Relaxed structures from a DFT study of these cases:
- Mo in place of one Ru atom 1.3 Å below the Al-terminated RuAl(100) surface
- Mo in place of one Ru atom 4.3 Å below the Al-terminated RuAl(100) surface

They can include metastable forms, forms that only their symmetry keeps from distorting, and reference structures, such as a clean host or a free molecule. Many lattices were held, and may come from another functional. Learned potentials proposed many of the starting structures, and made any amorphous part.

A slab (40 Al, 1 Mo and 31 Ru atoms), relaxed in rev-vdW-DF2 with the first 24 atoms held:
72
Lattice="8.4615 0 0 0 8.4615 0 0 0 25.5" pbc="T T F"
Al 0 0 5.5
Al 4.231 0 5.5
Al 2.115 2.115 5.5
Al 6.346 2.115 5.5
Al 0 4.231 5.5
Al 4.231 4.231 5.5
Al 2.115 6.346 5.5
Al 6.346 6.346 5.5
Ru 2.115 0 6.996
Ru 6.346 0 6.996
Ru 0 2.115 6.996
Ru 4.231 2.115 6.996
Ru 2.115 4.231 6.996
Ru 6.346 4.231 6.996
Ru 0 6.346 6.996
Ru 4.231 6.346 6.996
Al 0 0 8.492
Al 4.231 0 8.492
Al 2.115 2.115 8.492
Al 6.346 2.115 8.492
Al 0 4.231 8.492
Al 4.231 4.231 8.492
Al 2.115 6.346 8.492
Al 6.346 6.346 8.492
Ru 2.115 0 9.995
Ru 6.346 0 9.99
Ru 0.003 2.113 9.988
Ru 4.228 2.113 9.988
Ru 2.115 4.231 9.99
Ru 6.346 4.231 9.979
Ru 0.003 6.349 9.988
Ru 4.228 6.349 9.988
Al 0.028 0 11.481
Al 4.203 0 11.481
Al 2.115 2.087 11.481
Al 6.346 2.133 11.476
Al 4.248 4.231 11.476
Al 8.444 4.231 11.476
Al 6.346 6.329 11.476
Al 2.116 6.374 11.481
Ru 6.346 0 12.909
Ru 2.115 4.231 12.909
Ru 0.005 2.11 12.982
Ru 4.225 2.11 12.982
Ru 6.346 4.231 12.977
Ru 0.006 6.352 12.981
Ru 4.225 6.352 12.982
Ru 2.116 0 13.236
Al 4.424 0 14.437
Al 8.269 0 14.437
Al 2.115 2.309 14.437
Al 2.115 6.153 14.437
Al 6.346 2.125 14.462
Al 4.24 4.231 14.462
Al 8.453 4.231 14.461
Al 6.346 6.338 14.461
Mo 2.116 0 15.694
Ru 6.346 4.231 16.041
Ru 6.346 0 16.085
Ru 0.03 2.086 16.051
Ru 4.2 2.085 16.052
Ru 2.115 4.231 16.085
Ru 0.03 6.376 16.05
Ru 4.201 6.376 16.051
Al 0.011 0 17.338
Al 2.115 2.106 17.34
Al 6.346 2.124 17.296
Al 4.239 4.231 17.296
Al 8.453 4.231 17.296
Al 6.346 6.338 17.295
Al 2.115 6.355 17.339
Al 4.223 8.461 17.341

A slab (40 Al, 1 Mo and 31 Ru atoms), relaxed in rev-vdW-DF2 with the first 24 atoms held:
72
Lattice="8.4615 0 0 0 8.4615 0 0 0 25.5" pbc="T T F"
Al 0 0 5.5
Al 4.231 0 5.5
Al 2.115 2.115 5.5
Al 6.346 2.115 5.5
Al 0 4.231 5.5
Al 4.231 4.231 5.5
Al 2.115 6.346 5.5
Al 6.346 6.346 5.5
Ru 2.115 0 6.996
Ru 6.346 0 6.996
Ru 0 2.115 6.996
Ru 4.231 2.115 6.996
Ru 2.115 4.231 6.996
Ru 6.346 4.231 6.996
Ru 0 6.346 6.996
Ru 4.231 6.346 6.996
Al 0 0 8.492
Al 4.231 0 8.492
Al 2.115 2.115 8.492
Al 6.346 2.115 8.492
Al 0 4.231 8.492
Al 4.231 4.231 8.492
Al 2.115 6.346 8.492
Al 6.346 6.346 8.492
Ru 0 2.114 9.932
Ru 4.231 6.346 9.932
Ru 4.231 2.115 9.986
Ru 2.107 4.239 9.991
Ru 6.355 4.239 9.99
Ru 2.106 8.452 9.99
Ru 6.355 8.452 9.99
Ru 0.001 6.345 10.245
Al 0 0.172 11.433
Al 8.461 4.054 11.432
Al 2.291 6.345 11.431
Al 6.173 6.345 11.433
Al 4.232 0.014 11.493
Al 2.131 2.114 11.493
Al 6.33 2.113 11.493
Al 4.231 4.213 11.492
Mo 0.003 6.341 12.789
Ru 0.001 2.113 13.022
Ru 4.231 2.113 13.016
Ru 2.051 4.292 12.989
Ru 6.409 4.29 12.989
Ru 4.231 6.343 13.022
Ru 2.053 8.396 12.989
Ru 6.41 8.396 12.989
Al 0.001 0.044 14.526
Al 2.117 2.112 14.477
Al 6.346 2.111 14.477
Al 0 4.179 14.528
Al 4.231 4.226 14.477
Al 2.165 6.344 14.528
Al 6.3 6.342 14.526
Al 4.232 8.459 14.477
Ru 4.232 2.11 16.039
Ru 0.001 6.341 15.974
Ru 0.001 2.111 16.073
Ru 2.114 4.228 16.058
Ru 6.349 4.229 16.058
Ru 4.232 6.342 16.073
Ru 2.114 8.455 16.057
Ru 6.35 8.454 16.057
Al 2.119 2.111 17.308
Al 6.344 2.111 17.308
Al 0.001 4.242 17.313
Al 4.231 4.223 17.308
Al 2.101 6.342 17.313
Al 6.363 6.342 17.313
Al 0.001 8.441 17.313
Al 4.232 8.46 17.308
